Relaxed structures: R-3m PtCoO2(0001) on I-42d AgGaTe2(101)

12 cells of PtCoO2(0001) on 2 of AgGaTe2(101), with [41-50] along [11-1]; the film is strained by +3.7% and +0.8% in the plane and −0.7% along its normal. The learned potential PET-MAD placed the film on the substrate, for up to three pairs of terminations. DFT then relaxed up to 6 Å on each side of the interface, with the rest of the substrate held and the rest of the film rigid, and the same atoms of each slab alone.

The interface (16 Ag, 24 Co, 16 Ga, 48 O, 24 Pt and 32 Te atoms), relaxed in r2SCAN+rVV10:
160
Lattice="-3.1598 6.8112 0 -9.4794 -6.8112 0 0 0 46.08" pbc="T T F"
Te -5.369 -2.787 6.839
Te -2.209 4.024 6.839
Ag -9.644 -4.25 7.563
Ag -6.484 2.561 7.563
Ag -9.834 -1.406 8.268
Ag -3.514 -1.406 8.268
Te -10.905 1.196 8.75
Te -4.585 1.196 8.75
Ga -6.234 -3.451 9.2
Ga -3.075 3.361 9.2
Te -7.75 -1.418 10.015
Te -4.59 5.393 10.015
Ga -9.465 -6.113 10.692
Ga -6.306 0.698 10.692
Te -7.892 2.707 11.28
Te -1.572 2.707 11.28
Ag -9.479 -1.984 12.097
Ag -3.16 -1.984 12.097
Te -11.171 0.085 12.797
Te -4.852 0.085 12.797
Ag -9.479 2.154 13.497
Ag -3.16 2.154 13.497
Te -7.899 -2.535 14.296
Te -4.74 4.276 14.296
Ga -6.32 -0.518 14.897
Ga -3.16 6.293 14.897
Te -7.788 1.551 15.596
Te -1.468 1.551 15.596
Ga -9.479 -3.191 16.296
Ga -6.32 3.62 16.296
Te -11.059 -1.174 16.897
Te -4.74 -1.173 16.897
Ag -9.479 0.948 17.696
Ag -3.16 0.948 17.696
Te -8.011 -3.794 18.396
Te -4.852 3.017 18.396
Ag -6.32 -1.725 19.095
Ag -3.16 5.086 19.095
Te -7.899 0.396 19.894
Te -1.58 0.396 19.894
Ga -9.479 -4.398 20.495
Ga -6.32 2.414 20.495
Te -10.947 -2.328 21.195
Te -4.628 -2.328 21.195
Ga -9.479 -0.259 21.895
Ga -3.16 -0.259 21.895
Te -7.899 -5.053 22.495
Te -4.74 1.758 22.495
Ag -6.505 -2.694 23.218
Ag -3.321 4.018 23.239
Te -8.38 -0.963 24.139
Te -1.917 -0.822 24.098
Ag -6.164 0.55 24.502
Ag -9.589 -5.608 24.584
Te -7.84 2.873 25.018
Te -10.977 -3.321 25.308
Ga -3.771 -1.651 25.907
Te -11.182 0.719 26.927
Ga -8.749 1.905 27.225
Ga -10.36 -1.672 27.35
Te -4.667 0.506 27.274
Te -7.449 -2.237 27.471
Te -4.874 4.202 27.474
Ga -1.965 2.492 27.631
Pt -8.164 -3.62 29.535
Pt -10.85 -2.519 29.492
Pt -5.91 -2.025 29.533
Pt -8.52 -0.885 29.466
Pt -3.571 -0.207 29.514
Pt -11.199 0.405 29.496
Pt -6.069 0.805 29.485
Pt -1.151 1.424 29.523
Pt -8.645 1.977 29.523
Pt -3.741 2.651 29.458
Pt -6.316 3.738 29.531
Pt -4.117 5.428 29.552
O -8.258 -3.717 31.602
O -10.878 -2.563 31.616
O -5.826 -1.985 31.597
O -8.529 -0.815 31.564
O -3.477 -0.282 31.589
O -11.146 0.289 31.581
O -6.158 0.857 31.567
O -1.113 1.403 31.646
O -8.759 1.998 31.621
O -3.749 2.555 31.593
O -6.432 3.686 31.607
O -4.006 5.432 31.613
Co -7.267 -5.021 32.538
Co -7.532 -2.179 32.51
Co -2.523 -1.612 32.532
Co -10.166 -1.046 32.526
Co -5.155 -0.473 32.518
Co -7.8 0.663 32.529
Co -2.781 1.224 32.539
Co -5.427 2.359 32.519
Co -3.047 4.062 32.538
Co -9.902 -3.89 32.55
Co -4.896 -3.315 32.552
Co -0.149 0.093 32.56
O -8.915 -5.213 33.487
O -6.569 -3.503 33.476
O -9.18 -2.366 33.469
O -4.18 -1.796 33.477
O -11.809 -1.251 33.483
O -6.817 -0.679 33.461
O -1.816 -0.111 33.486
O -9.452 0.46 33.476
O -4.455 1.032 33.467
O -7.077 2.158 33.481
O -2.085 2.731 33.484
O -4.717 3.862 33.472
Pt -8.926 -5.213 35.475
Pt -6.556 -3.51 35.475
Pt -9.19 -2.375 35.475
Pt -4.187 -1.807 35.475
Pt -11.823 -1.24 35.475
Pt -6.82 -0.672 35.475
Pt -1.817 -0.105 35.475
Pt -9.453 0.463 35.475
Pt -4.45 1.031 35.475
Pt -7.083 2.166 35.475
Pt -2.08 2.733 35.475
Pt -4.713 3.869 35.475
O -8.928 -5.212 37.446
O -6.558 -3.509 37.446
O -9.191 -2.374 37.446
O -4.188 -1.807 37.446
O -11.824 -1.239 37.446
O -6.821 -0.671 37.446
O -1.818 -0.104 37.446
O -9.454 0.464 37.446
O -4.451 1.031 37.446
O -7.084 2.167 37.446
O -2.081 2.734 37.446
O -4.714 3.869 37.446
Co -8.216 -3.709 38.419
Co -10.849 -2.574 38.419
Co -5.846 -2.006 38.419
Co -8.479 -0.871 38.419
Co -3.476 -0.303 38.419
Co -11.112 0.264 38.419
Co -6.109 0.832 38.419
Co -1.106 1.4 38.419
Co -8.742 1.967 38.419
Co -3.739 2.535 38.419
Co -6.373 3.67 38.419
Co -4.003 5.373 38.419
O -7.246 -5.039 39.266
O -9.879 -3.904 39.266
O -4.876 -3.336 39.266
O -7.509 -2.201 39.266
O -2.506 -1.633 39.266
O -10.142 -1.066 39.266
O -5.139 -0.498 39.266
O -0.136 0.07 39.266
O -7.772 0.637 39.266
O -2.769 1.205 39.266
O -5.402 2.34 39.266
O -3.033 4.043 39.266

The strained slab of R-3m PtCoO2(0001) alone (24 Co, 48 O and 24 Pt atoms), relaxed in r2SCAN+rVV10:
96
Lattice="-3.1598 6.8112 0 -9.4794 -6.8112 0 0 0 23.04" pbc="T T F"
Pt -8.222 -3.699 6.694
Pt -10.858 -2.565 6.695
Pt -5.853 -1.995 6.695
Pt -8.487 -0.863 6.694
Pt -3.483 -0.294 6.694
Pt -11.117 0.276 6.695
Pt -6.113 0.842 6.694
Pt -1.112 1.408 6.695
Pt -8.748 1.976 6.694
Pt -3.744 2.546 6.695
Pt -6.381 3.678 6.694
Pt -4.01 5.383 6.694
O -8.24 -3.683 8.704
O -10.873 -2.548 8.704
O -5.87 -1.98 8.704
O -8.503 -0.845 8.704
O -3.5 -0.278 8.704
O -11.136 0.29 8.704
O -6.133 0.857 8.704
O -1.13 1.425 8.704
O -8.766 1.992 8.704
O -3.763 2.56 8.704
O -6.396 3.696 8.704
O -4.027 5.398 8.704
Co -7.266 -5.015 9.644
Co -9.899 -3.88 9.644
Co -4.896 -3.312 9.643
Co -7.53 -2.177 9.643
Co -2.527 -1.609 9.644
Co -10.163 -1.042 9.643
Co -5.16 -0.474 9.644
Co -0.157 0.093 9.643
Co -7.793 0.661 9.644
Co -2.79 1.228 9.643
Co -5.423 2.364 9.643
Co -3.053 4.067 9.644
O -8.925 -5.212 10.589
O -6.555 -3.509 10.589
O -9.188 -2.373 10.59
O -4.185 -1.806 10.589
O -11.821 -1.238 10.589
O -6.818 -0.671 10.589
O -1.815 -0.103 10.59
O -9.452 0.464 10.589
O -4.449 1.032 10.589
O -7.082 2.167 10.589
O -2.079 2.735 10.589
O -4.712 3.87 10.589
Pt -8.927 -5.21 12.591
Pt -6.557 -3.507 12.591
Pt -9.19 -2.372 12.591
Pt -4.187 -1.804 12.591
Pt -11.823 -1.237 12.591
Pt -6.82 -0.669 12.591
Pt -1.817 -0.102 12.591
Pt -9.453 0.466 12.591
Pt -4.45 1.034 12.591
Pt -7.084 2.169 12.591
Pt -2.08 2.736 12.591
Pt -4.714 3.872 12.591
O -8.928 -5.209 14.562
O -6.558 -3.506 14.562
O -9.191 -2.371 14.562
O -4.188 -1.804 14.562
O -11.824 -1.236 14.562
O -6.821 -0.668 14.562
O -1.818 -0.101 14.562
O -9.454 0.467 14.562
O -4.452 1.034 14.562
O -7.085 2.17 14.562
O -2.082 2.737 14.562
O -4.715 3.872 14.562
Co -8.216 -3.706 15.535
Co -10.849 -2.571 15.535
Co -5.846 -2.003 15.535
Co -8.479 -0.868 15.535
Co -3.476 -0.3 15.535
Co -11.113 0.268 15.535
Co -6.11 0.835 15.535
Co -1.107 1.403 15.535
Co -8.743 1.97 15.535
Co -3.74 2.538 15.535
Co -6.373 3.673 15.535
Co -4.003 5.376 15.535
O -7.246 -5.036 16.382
O -9.879 -3.901 16.382
O -4.876 -3.333 16.382
O -7.51 -2.198 16.382
O -2.506 -1.63 16.382
O -10.143 -1.063 16.382
O -5.14 -0.495 16.382
O -0.137 0.073 16.382
O -7.773 0.64 16.382
O -2.77 1.208 16.382
O -5.403 2.343 16.382
O -3.033 4.046 16.382

The interface (16 Ag, 24 Co, 16 Ga, 48 O, 24 Pt and 32 Te atoms), relaxed in r2SCAN+rVV10:
160
Lattice="-3.1598 6.8112 0 -9.4794 -6.8112 0 0 0 46.08" pbc="T T F"
Te -7.819 -5.548 6.813
Te -4.66 1.263 6.813
Te -7.886 -1.323 7.753
Te -4.727 5.488 7.753
Ga -6.712 -3.6 8.023
Ga -3.552 3.211 8.023
Ga -9.507 -6.21 8.681
Ga -6.348 0.601 8.681
Te -7.775 2.736 9.444
Te -1.456 2.736 9.444
Ag -9.338 -1.855 10.061
Ag -3.018 -1.855 10.061
Te -11.207 0.058 10.82
Te -4.888 0.058 10.82
Ag -9.51 2.126 11.524
Ag -3.191 2.126 11.524
Te -7.899 -2.535 12.339
Te -4.74 4.276 12.339
Ga -6.32 -0.518 12.94
Ga -3.16 6.293 12.94
Te -7.788 1.551 13.639
Te -1.468 1.551 13.639
Ga -9.479 -3.191 14.339
Ga -6.32 3.62 14.339
Te -11.059 -1.174 14.94
Te -4.74 -1.173 14.94
Ag -9.479 0.948 15.739
Ag -3.16 0.948 15.739
Te -8.011 -3.794 16.439
Te -4.852 3.017 16.439
Ag -6.32 -1.725 17.138
Ag -3.16 5.086 17.138
Te -7.899 0.396 17.937
Te -1.58 0.396 17.937
Ga -9.479 -4.398 18.538
Ga -6.32 2.414 18.538
Te -10.947 -2.328 19.238
Te -4.628 -2.328 19.238
Ga -9.479 -0.259 19.938
Ga -3.16 -0.259 19.938
Te -7.899 -5.053 20.538
Te -4.74 1.758 20.538
Ag -6.32 -2.932 21.337
Ag -3.16 3.88 21.337
Te -8.011 -0.863 22.037
Te -1.692 -0.862 22.037
Ag -9.479 -5.604 22.737
Ag -6.32 1.207 22.737
Te -10.87 -3.281 23.346
Te -7.85 3.431 23.591
Ga -3.166 -1.324 24.102
Ga -9.222 -1.36 24.512
Te -4.617 0.754 24.817
Te -10.907 0.924 24.916
Ga -3.135 2.95 25.079
Ga -6.11 -4.041 25.702
Te -4.468 5.124 25.964
Ag -9.658 -1.891 26.982
Te -6.809 -2.046 27.338
Ag -11.86 -0.087 27.286
Ag -4.518 0.058 27.432
Te -7.658 1.493 27.54
Ag -5.27 3.1 27.455
Te -2.101 2.16 27.576
Pt -10.422 -1.722 29.491
Pt -5.523 -1.354 29.536
Pt -10.123 -4.501 29.624
Pt -7.785 -2.87 29.564
Pt -8.164 0.011 29.596
Pt -2.956 0.635 29.565
Pt -10.857 1.006 29.57
Pt -5.804 1.639 29.589
Pt -8.363 2.709 29.63
Pt -3.248 3.369 29.553
Pt -5.897 4.638 29.613
Pt -3.49 6.218 29.606
O -7.882 -2.866 31.645
O -5.473 -1.14 31.628
O -3.108 0.551 31.634
O -5.738 1.684 31.633
O -3.389 3.438 31.638
O -6.01 4.563 31.641
O -10.175 -4.532 31.671
O -10.49 -1.709 31.672
O -8.143 -0.042 31.651
O -10.738 1.138 31.66
O -8.407 2.862 31.673
O -3.663 6.224 31.676
Co -9.245 -5.872 32.596
Co -6.888 -4.173 32.596
Co -9.517 -3.031 32.604
Co -4.523 -2.459 32.587
Co -7.149 -1.344 32.578
Co -2.143 -0.76 32.592
Co -9.785 -0.211 32.595
Co -4.775 0.366 32.573
Co -7.416 1.5 32.577
Co -2.405 2.079 32.574
Co -5.035 3.215 32.569
Co -2.67 4.91 32.599
O -8.539 -4.374 33.538
O -6.172 -2.658 33.534
O -8.8 -1.531 33.535
O -3.809 -0.956 33.528
O -11.44 -0.396 33.537
O -6.438 0.168 33.517
O -1.436 0.75 33.53
O -9.062 1.31 33.53
O -4.063 1.883 33.518
O -6.7 3.006 33.519
O -1.701 3.574 33.533
O -4.341 4.71 33.533
Pt -8.545 -4.366 35.529
Pt -6.175 -2.663 35.529
Pt -8.809 -1.528 35.529
Pt -3.805 -0.961 35.529
Pt -11.442 -0.393 35.529
Pt -6.439 0.175 35.529
Pt -1.436 0.742 35.529
Pt -9.072 1.31 35.529
Pt -4.069 1.877 35.529
Pt -6.702 3.013 35.529
Pt -1.699 3.58 35.529
Pt -4.332 4.715 35.529
O -8.546 -4.365 37.5
O -6.176 -2.663 37.5
O -8.81 -1.527 37.5
O -3.807 -0.96 37.5
O -11.443 -0.392 37.5
O -6.44 0.175 37.5
O -1.437 0.743 37.5
O -9.073 1.311 37.5
O -4.07 1.878 37.5
O -6.703 3.013 37.5
O -1.7 3.581 37.5
O -4.333 4.716 37.5
Co -10.204 -4.565 38.473
Co -7.835 -2.862 38.473
Co -10.468 -1.727 38.473
Co -5.465 -1.159 38.473
Co -8.098 -0.024 38.473
Co -3.095 0.544 38.473
Co -10.731 1.111 38.473
Co -5.728 1.679 38.473
Co -8.361 2.814 38.473
Co -3.358 3.382 38.473
Co -5.992 4.517 38.473
Co -3.622 6.22 38.473
O -9.235 -5.895 39.32
O -6.865 -4.192 39.32
O -9.498 -3.057 39.32
O -4.495 -2.489 39.32
O -7.128 -1.354 39.32
O -2.125 -0.786 39.32
O -9.761 -0.219 39.32
O -4.758 0.349 39.32
O -7.391 1.484 39.32
O -2.388 2.052 39.32
O -5.021 3.187 39.32
O -2.652 4.89 39.32
